Relaxed structures from a DFT study of self-trapped holes (a peroxide at charge +2) in amorphous In-Ga-Zn oxide (In:Ga:Zn = 3:2:1)

They can include metastable forms and reference structures, such as a clean host or a free molecule. Learned potentials proposed many of the starting structures, and made any amorphous part.

A periodic cell (Ga24In36O102Zn12, charge +2), relaxed in r2SCAN:
174
Lattice="13.0773 0 0 0 13.0773 0 0 0 13.0773" pbc="T T T"
In 1.6 0.609 0.004
In 1.071 3.903 0.312
O 5.327 6.693 0.456
O 0.897 10.435 0.531
In 10.559 9.38 0.561
Ga 11.814 1.268 0.696
In 8.722 12.811 0.811
In 8.931 5.163 0.909
O 2.927 4.831 1.017
O 12.561 8.211 0.955
O 3.197 8.923 1.069
O 2.81 12.373 1.173
O 1.932 2.201 1.334
O 4.892 1.445 1.431
O 7.687 11.117 1.353
O 0.036 0.164 1.47
Zn 7.705 8.491 1.509
Ga 1.26 8.762 1.573
In 6.811 2.422 1.68
O 5.399 4.025 1.791
O 10.972 10.89 2.043
O 11.353 2.415 2.073
O 0.253 4.581 2.112
O 10.438 5.853 2.133
O 7.842 6.619 2.136
In 12.383 6.445 2.205
In 3.634 2.934 2.327
O 8.47 3.629 2.322
In 12.97 11.332 2.277
Zn 4.283 12.866 2.315
O 1.378 7.063 2.415
O 6.068 9.239 2.353
In 5.947 5.916 2.463
O 9.535 8.695 2.457
O 8.933 0.739 2.561
Ga 2.652 5.76 2.616
Ga 4.323 8.646 2.608
Ga 9.696 2.375 2.844
Zn 1.365 0.817 2.92
O 4.166 6.837 3.111
Ga 6.842 10.87 3.124
Ga 12.622 3.29 3.153
O 0.831 9.666 3.166
O 5.87 12.466 3.285
Ga 10.062 10.138 3.51
O 3.216 0.966 3.598
In 9.447 6.899 3.724
O 6.605 2.24 3.833
O 2.931 4.307 3.846
O 8.617 11.16 3.976
O 0.604 2.139 4.054
O 3.698 9.561 4.074
O 0.695 12.252 4.093
O 11.811 7.051 4.204
Zn 9.234 -0.001 4.357
O 6.329 5.171 4.401
Ga 6.25 0.635 4.612
O 11.736 3.904 4.586
Zn 12.851 8.661 4.578
Zn 2.04 10.56 4.575
O 9.413 2.299 4.654
In 7.84 3.781 4.747
O 11.246 9.793 4.881
O 6.33 10.43 4.986
Zn 1.78 3.292 5.091
O 9.312 5.37 5.193
O 10.912 0.013 5.317
Ga 3.282 0.45 5.348
O 8.743 8.257 5.373
Ga 4.945 9.381 5.462
Ga 12.739 12.854 5.474
In 4.769 5.762 5.552
O 7.69 0.033 5.68
O 5.703 7.691 5.679
In 11.696 5.562 5.764
O 4.966 0.886 5.918
In 11.056 2.339 5.916
O 1.112 9.323 5.94
Zn 7.846 11.022 5.94
O 2.837 11.852 5.904
O 2.931 6.413 6.048
O 2.466 1.783 6.408
Ga 7.321 7.948 6.52
O 12.728 1.27 6.637
In 10.327 8.976 6.587
Zn 2.546 8.148 6.652
O 0.958 3.788 6.825
O 0.113 6.568 6.847
O 7.951 3.347 6.895
O 3.929 9.491 7.016
O 12.65 11.741 6.993
Zn 1.669 5.472 7.12
O 9.405 10.834 7.105
O 10.954 3.961 7.24
O 4.886 4.375 7.226
O 10.634 6.975 7.305
In 7.877 1.195 7.41
In 9.27 5.22 7.404
Ga 0.44 10.215 7.404
O 9.964 1.28 7.629
Ga 0.953 2.124 7.596
In 4.173 2.233 7.551
O 7.632 6.463 7.624
Ga 3.471 11.296 7.558
In 10.767 12.428 7.607
O 7.139 9.335 7.75
Zn 6.582 3.698 8.147
O 12.122 9.14 8.062
O 6.022 1.681 8.349
Ga 12.248 7.238 8.257
O 3.591 0.157 8.518
O 2.077 7.716 8.648
O 1.871 10.73 8.555
O 5.032 11.224 8.565
O 7.583 12.658 8.83
O 2.288 6.275 8.915
Ga 5.553 12.944 9.012
In 10.367 2.721 9.148
O 5.313 7.238 9.087
In 8.406 10.634 9.083
O 3.442 3.343 9.21
In 4.355 5.319 9.169
In 5.463 9.306 9.198
O 0.933 1.391 9.302
Ga 7.008 6.593 9.348
O 9.674 4.803 9.5
O 10.48 11.575 9.53
O 6.454 4.796 9.696
O 9.617 8.988 9.742
Zn 11.338 9.826 9.927
O 8.408 2.48 10.011
O 12.162 3.379 10.018
O 12.54 6.615 9.957
In 2.079 12.779 9.952
In 2.13 9.225 10.221
O 11.065 0.952 10.367
O 7.003 9.91 10.508
Ga 12.72 1.729 10.721
O 5.831 0.155 10.779
O 0.027 9.499 10.759
In 7.786 0.778 10.888
Ga 3.264 2.715 10.921
In 11.377 5.07 10.942
In 1.616 5.651 10.886
O 7.962 6.732 10.873
In 8.176 4.39 11.027
O 4.118 9.153 11.025
O 3.837 5.669 11.233
Ga 9.013 8.164 11.264
O 2.18 11.08 11.293
Ga 10.568 12.447 11.297
O 1.78 3.66 11.421
O 3.006 0.914 11.497
O 0.361 12.841 11.456
O 1.825 7.63 11.731
O 8.657 12.121 11.7
O 4.779 2.848 11.93
In 12.726 7.696 11.948
Ga 0.192 11 11.954
O 10.646 7.815 12.149
O 11.357 10.899 12.13
O 9.917 4.558 12.274
O 13.039 5.543 12.319
In 3.924 7.534 12.327
In 7.01 10.717 12.402
In 5.058 0.752 12.562
O 12.94 2.149 12.585
In 5.08 4.69 12.811
O 8.445 9.085 12.828
O 7.223 4.386 12.879
O 10.485 0.376 12.995
In 3.343 10.774 13.006
O 5.211 11.633 12.974
O 7.287 1.144 13.072

A periodic cell (Ga24In36O102Zn12, charge +2), relaxed in HSE06:
174
Lattice="13.0773 0 0 0 13.0773 0 0 0 13.0773" pbc="T T T"
In 1.607 0.598 0.009
O 7.271 1.166 0.019
In 1.058 3.897 0.303
O 5.313 6.692 0.458
O 0.871 10.441 0.536
In 10.565 9.378 0.561
Ga 11.822 1.265 0.699
In 8.71 12.848 0.809
In 8.938 5.155 0.91
O 12.573 8.192 0.941
O 2.901 4.825 1.026
O 3.195 8.943 1.05
O 2.852 12.365 1.111
O 1.921 2.198 1.316
O 7.694 11.153 1.344
O 4.875 1.458 1.444
O 0.044 0.158 1.471
Zn 7.7 8.462 1.51
Ga 1.256 8.769 1.565
In 6.789 2.419 1.706
O 5.404 4.032 1.77
O 10.993 10.847 2.044
O 11.351 2.403 2.079
O 0.195 4.584 2.066
O 10.426 5.878 2.128
In 12.376 6.454 2.207
O 7.824 6.595 2.152
In 3.607 2.97 2.271
O 8.472 3.604 2.281
O 6.069 9.259 2.322
In 12.97 11.332 2.277
Zn 4.261 12.885 2.333
O 1.373 7.067 2.413
In 5.934 5.901 2.482
O 9.526 8.682 2.458
O 8.964 0.724 2.57
Ga 2.654 5.775 2.612
Ga 4.328 8.657 2.581
Ga 9.691 2.369 2.841
Zn 1.339 0.83 2.936
Ga 12.603 3.311 3.147
O 4.169 6.853 3.079
Ga 6.846 10.878 3.107
O 0.834 9.671 3.16
O 5.866 12.465 3.287
Ga 10.057 10.12 3.503
O 3.184 0.936 3.607
In 9.436 6.89 3.723
O 6.642 2.227 3.838
O 2.915 4.302 3.81
O 0.602 2.179 4.035
O 8.623 11.152 3.963
O 3.712 9.563 4.053
O 0.656 12.253 4.097
O 11.816 7.041 4.204
O 6.293 5.131 4.409
Zn 9.238 13.069 4.359
Ga 6.246 0.63 4.612
O 9.428 2.319 4.65
O 11.745 3.917 4.597
Zn 12.849 8.665 4.567
Zn 2.047 10.543 4.587
In 7.835 3.774 4.767
O 11.232 9.775 4.878
O 6.343 10.41 4.966
Zn 1.789 3.291 5.088
O 9.283 5.368 5.184
O 10.893 0.002 5.353
Ga 3.279 0.441 5.356
O 8.742 8.251 5.38
Ga 4.952 9.372 5.44
Ga 12.717 12.84 5.487
In 4.798 5.764 5.61
O 7.687 0.032 5.678
O 5.716 7.686 5.681
In 11.7 5.568 5.766
O 4.961 0.894 5.904
In 11.052 2.349 5.919
O 1.103 9.315 5.947
Zn 7.853 11.024 5.915
O 2.831 11.849 5.917
O 2.953 6.4 6.071
O 2.478 1.771 6.424
Ga 7.325 7.953 6.531
O 12.728 1.282 6.61
In 10.322 8.973 6.578
Zn 2.548 8.14 6.661
O 1 3.777 6.838
O 7.951 3.337 6.901
O 0.101 6.551 6.871
O 3.93 9.491 6.978
O 12.635 11.741 7.01
Zn 1.668 5.478 7.144
O 9.396 10.819 7.103
O 10.947 3.964 7.227
O 4.891 4.377 7.256
O 10.626 6.974 7.282
In 7.871 1.178 7.406
In 9.271 5.212 7.393
Ga 0.427 10.211 7.405
O 9.952 1.271 7.643
Ga 0.953 2.11 7.586
In 4.168 2.219 7.571
O 7.644 6.46 7.618
Ga 3.458 11.261 7.562
In 10.745 12.416 7.603
O 7.131 9.32 7.777
O 12.108 9.139 8.058
Zn 6.581 3.673 8.165
O 6.026 1.671 8.324
Ga 12.22 7.242 8.256
O 3.601 0.153 8.53
O 1.865 10.697 8.55
O 4.983 11.198 8.62
O 2.116 7.697 8.675
O 7.548 12.643 8.821
O 2.3 6.285 8.942
Ga 5.546 12.925 9.02
O 5.327 7.241 9.104
In 8.401 10.629 9.075
In 10.357 2.704 9.154
O 3.491 3.338 9.238
In 4.377 5.318 9.188
In 5.479 9.302 9.244
O 0.931 1.374 9.292
Ga 7.021 6.593 9.337
O 9.685 4.784 9.48
O 10.448 11.586 9.522
O 6.473 4.802 9.697
O 9.61 9.004 9.749
Zn 11.329 9.845 9.944
O 12.147 3.351 10.008
O 12.496 6.632 9.954
In 2.102 12.795 9.968
O 8.423 2.484 10.051
In 2.124 9.223 10.227
O 11.068 0.942 10.378
O 7.013 9.936 10.521
Ga 12.721 1.709 10.718
O 5.809 0.245 10.767
O 7.987 6.747 10.847
O 0.034 9.497 10.769
In 7.76 0.802 10.902
Ga 3.281 2.724 10.946
In 11.4 5.051 10.915
In 1.655 5.654 10.91
In 8.209 4.419 11.016
O 4.107 9.144 11.043
O 3.86 5.674 11.24
Ga 9.021 8.176 11.267
O 2.19 11.079 11.281
Ga 10.552 12.454 11.3
O 1.795 3.671 11.425
O 3.008 0.927 11.509
O 0.388 12.84 11.463
O 1.83 7.625 11.729
O 8.642 12.164 11.705
In 12.725 7.685 11.936
O 4.771 2.859 11.978
Ga 0.192 11.002 11.956
O 10.659 7.867 12.147
O 11.354 10.909 12.105
O 9.935 4.624 12.259
O 13.055 5.541 12.278
In 3.921 7.532 12.335
In 7.044 10.723 12.413
In 5.053 0.753 12.581
O 12.935 2.143 12.578
O 7.251 4.438 12.847
In 5.135 4.707 12.793
O 8.445 9.084 12.836
O 5.237 11.636 12.911
O 10.489 0.367 13.012
In 3.385 10.771 12.961

A periodic cell (Ga24In36O102Zn12, charge +1, net moment 1 μB), relaxed in r2SCAN:
174
Lattice="13.0773 0 0 0 13.0773 0 0 0 13.0773" pbc="T T T"
O 7.284 1.13 0.007
In 1.071 3.915 0.3
O 5.316 6.721 0.462
O 0.898 10.447 0.543
In 10.562 9.383 0.56
Ga 11.8 1.275 0.692
In 8.717 12.794 0.819
In 8.937 5.158 0.907
O 12.567 8.209 0.945
O 2.926 4.823 1.035
O 3.19 8.929 1.073
O 2.794 12.396 1.194
O 1.921 2.204 1.328
O 4.894 1.445 1.441
O 7.664 11.11 1.355
O 0.019 0.164 1.462
Zn 7.704 8.484 1.511
Ga 1.257 8.763 1.576
In 6.804 2.439 1.664
O 5.397 4.037 1.795
O 11.342 2.418 2.073
O 0.243 4.585 2.102
O 10.442 5.849 2.13
O 7.846 6.611 2.139
O 10.96 10.886 2.06
In 12.384 6.452 2.206
In 3.624 2.945 2.312
O 8.479 3.614 2.304
In 12.958 11.337 2.286
Zn 4.276 12.877 2.33
O 1.378 7.065 2.419
O 6.069 9.226 2.365
In 5.945 5.926 2.469
O 9.535 8.685 2.455
O 8.963 0.702 2.575
Ga 2.653 5.763 2.625
Ga 4.319 8.644 2.61
Zn 1.355 0.826 2.91
Ga 9.686 2.355 2.852
Ga 12.606 3.303 3.148
O 4.164 6.839 3.116
Ga 6.825 10.855 3.141
O 0.823 9.668 3.163
O 5.867 12.462 3.29
Ga 10.054 10.119 3.524
O 3.207 0.988 3.592
In 9.467 6.89 3.733
O 6.63 2.237 3.824
O 2.927 4.308 3.846
O 0.593 2.151 4.039
O 8.598 11.129 3.987
O 3.696 9.558 4.078
O 0.695 12.264 4.09
O 11.806 7.059 4.194
O 6.321 5.168 4.405
Zn 9.234 13.039 4.367
Ga 6.266 0.636 4.607
O 11.715 3.921 4.577
Zn 12.852 8.667 4.595
Zn 2.043 10.562 4.575
O 9.407 2.299 4.659
In 7.841 3.787 4.769
O 11.24 9.79 4.889
O 6.3 10.423 5.003
Zn 1.776 3.293 5.08
O 9.299 5.375 5.204
O 10.91 0.01 5.311
Ga 3.288 0.465 5.336
O 8.767 8.252 5.387
Ga 4.912 9.368 5.493
Ga 12.735 12.855 5.473
In 4.774 5.77 5.575
O 7.69 0.014 5.684
O 5.714 7.695 5.687
In 11.752 5.566 5.782
O 4.974 0.907 5.9
In 11.054 2.343 5.91
O 1.101 9.38 5.925
O 2.882 11.857 5.877
Zn 7.827 10.985 5.965
O 2.952 6.444 6.067
O 2.471 1.784 6.409
Ga 7.333 7.95 6.52
O 12.732 1.282 6.616
In 10.361 8.948 6.614
O 0.203 6.572 6.744
O 0.935 3.788 6.79
Zn 2.462 8.13 6.756
O 7.972 3.342 6.903
O 12.65 11.76 6.994
O 3.898 9.484 7.058
O 9.409 10.817 7.114
O 10.965 3.949 7.247
O 4.897 4.35 7.217
Zn 1.722 5.44 7.161
O 10.77 6.968 7.313
In 7.894 1.19 7.402
In 9.334 5.275 7.415
Ga 0.475 10.249 7.426
In 4.194 2.212 7.548
O 9.977 1.268 7.628
Ga 0.951 2.132 7.584
O 7.672 6.483 7.638
Ga 3.491 11.337 7.554
In 10.764 12.409 7.616
O 7.141 9.351 7.73
O 12.109 9.201 8.044
Zn 6.593 3.705 8.136
Ga 12.528 7.326 8.235
O 6.054 1.667 8.343
O 3.622 0.162 8.523
O 1.504 8.085 8.526
O 5.094 11.243 8.495
O 1.873 10.901 8.559
O 2.315 5.959 8.921
O 7.619 12.665 8.85
O 5.312 7.224 9.048
Ga 5.574 12.949 9.014
In 10.366 2.72 9.14
In 8.397 10.632 9.091
O 3.526 3.26 9.237
In 4.326 5.294 9.171
In 5.442 9.303 9.155
O 0.929 1.394 9.29
Ga 6.995 6.583 9.348
O 9.668 4.801 9.496
O 10.483 11.564 9.548
O 6.454 4.787 9.694
O 9.595 8.986 9.749
Zn 11.329 9.8 9.903
In 2.068 12.767 9.931
O 8.423 2.477 10.037
O 12.157 3.377 10.015
O 12.537 6.621 9.95
In 2.089 9.224 10.183
O 11.066 0.945 10.363
O 6.97 9.914 10.497
Ga 12.719 1.729 10.714
O 5.842 0.14 10.789
In 1.607 5.624 10.828
O 13.063 9.514 10.785
In 7.796 0.771 10.896
Ga 3.285 2.686 10.944
In 11.372 5.089 10.906
O 7.95 6.727 10.877
O 4.088 9.118 10.924
In 8.172 4.391 11.027
O 3.871 5.654 11.263
Ga 9.011 8.151 11.271
O 2.164 11.058 11.3
Ga 10.566 12.446 11.303
O 1.803 3.634 11.433
O 0.358 12.842 11.45
O 3.012 0.878 11.502
O 1.825 7.619 11.71
O 8.652 12.106 11.711
In 12.735 7.679 11.934
O 4.782 2.826 11.98
Ga 0.179 11.003 11.963
O 10.648 7.819 12.152
O 11.35 10.931 12.186
O 9.919 4.586 12.26
O 13.045 5.527 12.298
In 3.921 7.535 12.285
In 6.994 10.708 12.398
In 5.057 0.729 12.574
O 12.93 2.148 12.58
In 5.08 4.702 12.813
O 8.435 9.081 12.827
O 7.222 4.38 12.885
O 10.456 0.407 12.987
In 3.292 10.787 13.033
O 5.181 11.608 12.973
In 1.586 0.619 13.073

A periodic cell (Ga24In36O102Zn12, charge +1, net moment 1 μB), relaxed in HSE06:
174
Lattice="13.0773 0 0 0 13.0773 0 0 0 13.0773" pbc="T T T"
O 7.269 1.15 0.026
In 1.063 3.907 0.289
O 5.307 6.716 0.472
O 0.875 10.447 0.548
In 10.57 9.38 0.561
Ga 11.812 1.271 0.692
In 8.707 12.833 0.814
In 8.945 5.152 0.906
O 12.581 8.186 0.934
O 2.902 4.819 1.042
O 3.19 8.946 1.059
O 2.834 12.383 1.132
O 1.914 2.197 1.307
O 7.677 11.146 1.346
O 0.031 0.157 1.458
O 4.878 1.452 1.454
Zn 7.702 8.45 1.513
Ga 1.256 8.767 1.571
In 6.783 2.426 1.694
O 5.403 4.035 1.772
O 0.183 4.587 2.049
O 11.339 2.402 2.078
O 10.43 5.871 2.127
O 10.987 10.841 2.06
In 12.377 6.46 2.211
O 7.829 6.584 2.157
In 3.6 2.973 2.262
O 8.477 3.587 2.255
O 6.074 9.246 2.336
In 12.964 11.336 2.283
Zn 4.254 12.891 2.346
O 1.374 7.067 2.422
In 5.933 5.905 2.486
O 9.528 8.67 2.459
O 8.981 0.695 2.58
Ga 2.656 5.776 2.622
Ga 4.328 8.652 2.585
Ga 9.679 2.353 2.845
Zn 1.33 0.843 2.92
Ga 12.587 3.323 3.137
O 4.168 6.853 3.087
Ga 6.833 10.863 3.124
O 0.83 9.674 3.161
O 5.86 12.457 3.295
Ga 10.051 10.102 3.515
O 3.177 0.961 3.598
In 9.457 6.878 3.735
O 6.659 2.223 3.832
O 2.911 4.3 3.809
O 0.593 2.193 4.02
O 8.607 11.126 3.972
O 3.714 9.559 4.057
O 0.653 12.27 4.089
O 11.814 7.046 4.2
O 6.278 5.127 4.414
Zn 9.232 13.038 4.365
Ga 6.256 0.63 4.609
O 11.721 3.937 4.582
Zn 12.851 8.673 4.584
Zn 2.055 10.544 4.587
O 9.418 2.324 4.651
In 7.827 3.78 4.791
O 11.229 9.774 4.885
O 6.319 10.402 4.985
Zn 1.78 3.304 5.081
O 9.256 5.372 5.194
O 10.885 0.005 5.345
Ga 3.278 0.463 5.343
O 8.765 8.248 5.396
Ga 4.925 9.362 5.471
Ga 12.708 12.851 5.479
In 4.795 5.773 5.628
O 7.685 0.016 5.681
O 5.725 7.69 5.694
In 11.769 5.566 5.787
O 4.963 0.913 5.888
In 11.046 2.359 5.911
O 1.093 9.375 5.938
Zn 7.839 10.991 5.939
O 2.87 11.858 5.887
O 2.963 6.427 6.081
O 2.477 1.779 6.422
Ga 7.336 7.957 6.534
O 12.726 1.299 6.586
In 10.353 8.954 6.603
Zn 2.476 8.128 6.744
O 0.968 3.787 6.805
O 0.186 6.564 6.786
O 7.963 3.328 6.909
O 3.897 9.492 7.013
O 12.629 11.768 7.005
O 9.403 10.808 7.111
O 10.96 3.962 7.227
O 4.896 4.352 7.243
Zn 1.72 5.454 7.211
O 10.746 6.973 7.288
In 7.886 1.176 7.399
In 9.327 5.265 7.398
Ga 0.459 10.26 7.423
O 9.964 1.267 7.64
Ga 0.945 2.126 7.573
In 4.185 2.197 7.569
O 7.68 6.48 7.634
Ga 3.477 11.308 7.556
In 10.741 12.406 7.612
O 7.136 9.34 7.76
O 12.11 9.196 8.044
Zn 6.582 3.68 8.154
Ga 12.451 7.317 8.235
O 6.052 1.651 8.32
O 3.624 0.151 8.524
O 1.567 8.06 8.556
O 1.86 10.883 8.558
O 5.041 11.213 8.56
O 7.589 12.651 8.84
O 2.34 5.987 8.963
Ga 5.566 12.93 9.021
In 10.352 2.703 9.149
O 5.326 7.233 9.071
In 8.397 10.629 9.086
In 4.335 5.297 9.184
In 5.466 9.3 9.211
O 0.923 1.377 9.276
O 3.575 3.251 9.263
Ga 7.005 6.581 9.338
O 9.678 4.78 9.473
O 10.459 11.576 9.537
O 6.47 4.794 9.695
O 9.596 9.006 9.76
O 12.474 6.65 9.946
Zn 11.329 9.822 9.92
In 2.081 12.772 9.935
O 12.142 3.352 10.001
O 8.434 2.481 10.074
In 2.096 9.223 10.209
O 11.068 0.938 10.374
O 6.988 9.939 10.515
Ga 12.721 1.712 10.707
O 5.822 0.217 10.778
O 7.978 6.742 10.849
O -0.001 9.51 10.796
In 7.77 0.79 10.904
In 11.394 5.07 10.88
In 1.658 5.621 10.852
Ga 3.304 2.687 10.963
In 8.203 4.421 11.013
O 4.089 9.113 10.965
O 3.901 5.654 11.277
Ga 9.024 8.162 11.274
O 2.178 11.057 11.295
Ga 10.553 12.451 11.306
O 1.823 3.636 11.44
O 3.014 0.882 11.503
O 0.382 12.835 11.451
O 1.833 7.612 11.717
O 8.641 12.147 11.714
In 12.738 7.666 11.923
O 4.775 2.829 12.025
Ga 0.18 11.002 11.969
O 9.936 4.647 12.244
O 13.066 5.52 12.245
O 10.662 7.865 12.154
O 11.347 10.934 12.16
In 3.921 7.525 12.301
In 7.03 10.712 12.413
In 5.053 0.728 12.591
O 12.928 2.139 12.569
O 7.25 4.436 12.849
In 5.135 4.712 12.794
O 8.438 9.076 12.838
O 5.212 11.611 12.92
O 10.465 0.394 13.004
In 3.34 10.78 12.992
In 1.596 0.605 13.071

A periodic cell (Ga24In36O102Zn12, charge +1, net moment 1 μB), relaxed in HSE06:
174
Lattice="13.0773 0 0 0 13.0773 0 0 0 13.0773" pbc="T T T"
In 1.582 0.629 0.009
O 7.268 1.148 0.039
In 1.051 3.916 0.292
O 5.3 6.759 0.464
In 10.557 9.396 0.542
O 0.884 10.458 0.54
Ga 11.789 1.272 0.706
In 8.695 12.818 0.828
In 8.968 5.147 0.902
O 12.587 8.184 0.909
O 2.891 4.824 1.058
O 3.176 8.949 1.06
O 2.771 12.415 1.234
O 1.905 2.212 1.319
O 7.62 11.154 1.343
O 0.007 0.164 1.471
O 4.883 1.463 1.469
Zn 7.675 8.467 1.495
Ga 1.247 8.763 1.559
In 6.785 2.457 1.675
O 5.413 4.068 1.769
O 10.96 10.86 2.046
O 11.328 2.414 2.089
O 0.169 4.595 2.055
O 10.434 5.862 2.146
O 7.832 6.593 2.139
In 3.608 3.005 2.216
In 12.375 6.477 2.199
O 8.491 3.585 2.252
In 12.945 11.338 2.266
O 1.37 7.071 2.424
O 9.511 8.682 2.43
O 6.059 9.245 2.357
Zn 4.246 12.925 2.375
In 5.935 5.933 2.493
O 9 0.664 2.601
Ga 2.66 5.798 2.621
Ga 4.31 8.664 2.589
Ga 9.667 2.33 2.848
Zn 1.331 0.81 2.917
Ga 12.575 3.33 3.14
O 4.167 6.864 3.095
O 0.811 9.683 3.125
Ga 6.801 10.872 3.136
O 5.841 12.478 3.324
Ga 10.02 10.115 3.491
O 3.168 1.032 3.622
In 9.426 6.903 3.709
O 6.689 2.246 3.822
O 2.952 4.324 3.815
O 0.593 2.181 3.994
O 8.573 11.122 3.972
O 3.694 9.573 4.062
O 0.664 12.243 4.093
O 11.808 7.098 4.171
O 6.315 5.161 4.426
Zn 9.251 13.004 4.384
Ga 6.278 0.664 4.612
Zn 12.822 8.739 4.555
Zn 2.033 10.572 4.583
O 9.452 2.341 4.655
O 11.845 3.915 4.671
In 7.856 3.793 4.792
O 11.185 9.804 4.863
Zn 1.845 3.234 4.958
O 6.283 10.418 4.995
O 9.33 5.372 5.18
Ga 3.311 0.492 5.34
O 10.915 13.07 5.345
O 8.736 8.236 5.368
Ga 4.899 9.364 5.482
Ga 12.717 12.728 5.519
In 4.797 5.774 5.637
O 7.689 0.03 5.683
In 11.667 5.632 5.719
O 5.707 7.693 5.697
O 4.972 0.983 5.886
In 11.077 2.304 5.918
O 1.06 9.409 5.878
O 2.892 11.906 5.882
Zn 7.8 10.993 5.955
O 2.96 6.456 6.083
O 2.486 1.867 6.442
Ga 7.327 7.93 6.53
O 12.786 1.241 6.569
In 10.315 8.956 6.579
Zn 2.421 8.156 6.746
O 0.16 6.382 6.837
O 8.009 3.333 6.904
O 1.151 3.698 6.862
O 3.874 9.501 7.03
O 9.361 10.816 7.114
O 12.65 11.675 7.053
O 4.912 4.333 7.228
O 10.756 6.948 7.237
O 10.98 3.874 7.268
Zn 1.778 5.492 7.253
In 7.936 1.166 7.41
In 9.371 5.239 7.423
Ga 0.495 10.106 7.526
O 10.007 1.209 7.647
Ga 0.971 1.951 7.629
In 4.245 2.199 7.605
O 7.711 6.455 7.621
Ga 3.485 11.348 7.557
O 7.13 9.32 7.742
In 10.763 12.335 7.652
O 11.919 9.206 7.997
Zn 6.617 3.689 8.132
Ga 12.516 7.374 8.222
O 6.12 1.655 8.327
O 1.243 8.447 8.368
O 3.67 0.205 8.53
O 5.089 11.241 8.489
O 1.906 11.027 8.58
O 7.617 12.653 8.862
O 2.402 5.862 8.986
O 5.353 7.201 9.016
Ga 5.603 12.934 9.023
In 10.387 2.678 9.142
In 5.432 9.288 9.144
In 8.364 10.615 9.097
In 4.36 5.268 9.203
O 0.957 1.334 9.331
O 3.657 3.202 9.308
Ga 7.024 6.568 9.326
O 9.707 4.772 9.482
O 10.428 11.542 9.573
O 6.501 4.774 9.69
O 9.533 8.984 9.777
O 12.466 6.667 9.931
Zn 11.284 9.771 9.888
O 12.173 3.316 10.013
In 2.134 12.73 9.967
O 8.479 2.469 10.085
In 2.043 9.199 10.131
O 11.083 0.899 10.374
O 6.916 9.963 10.5
Ga 12.722 1.674 10.745
O 5.841 0.2 10.791
In 1.685 5.59 10.839
O 4.044 9.049 10.804
O 13.027 9.52 10.787
In 7.788 0.785 10.907
In 11.421 5.057 10.856
O 7.967 6.716 10.86
Ga 3.334 2.667 11
In 8.229 4.41 11.013
O 3.933 5.651 11.3
Ga 9.002 8.14 11.295
O 2.164 11.008 11.315
Ga 10.537 12.432 11.323
O 3.039 0.855 11.543
O 1.846 3.607 11.468
O 0.4 12.841 11.477
O 1.826 7.609 11.667
O 8.626 12.135 11.738
In 12.732 7.66 11.896
Ga 0.174 10.998 11.956
O 4.79 2.829 12.079
O 9.962 4.654 12.241
O 0.004 5.511 12.227
In 3.928 7.551 12.243
O 10.649 7.867 12.162
O 11.349 10.957 12.21
In 6.977 10.723 12.4
In 5.071 0.72 12.605
O 12.915 2.141 12.593
In 5.171 4.743 12.785
O 8.404 9.088 12.828
O 7.273 4.421 12.854
O 5.141 11.605 12.94
O 10.435 0.42 13.006
In 3.243 10.82 13.072
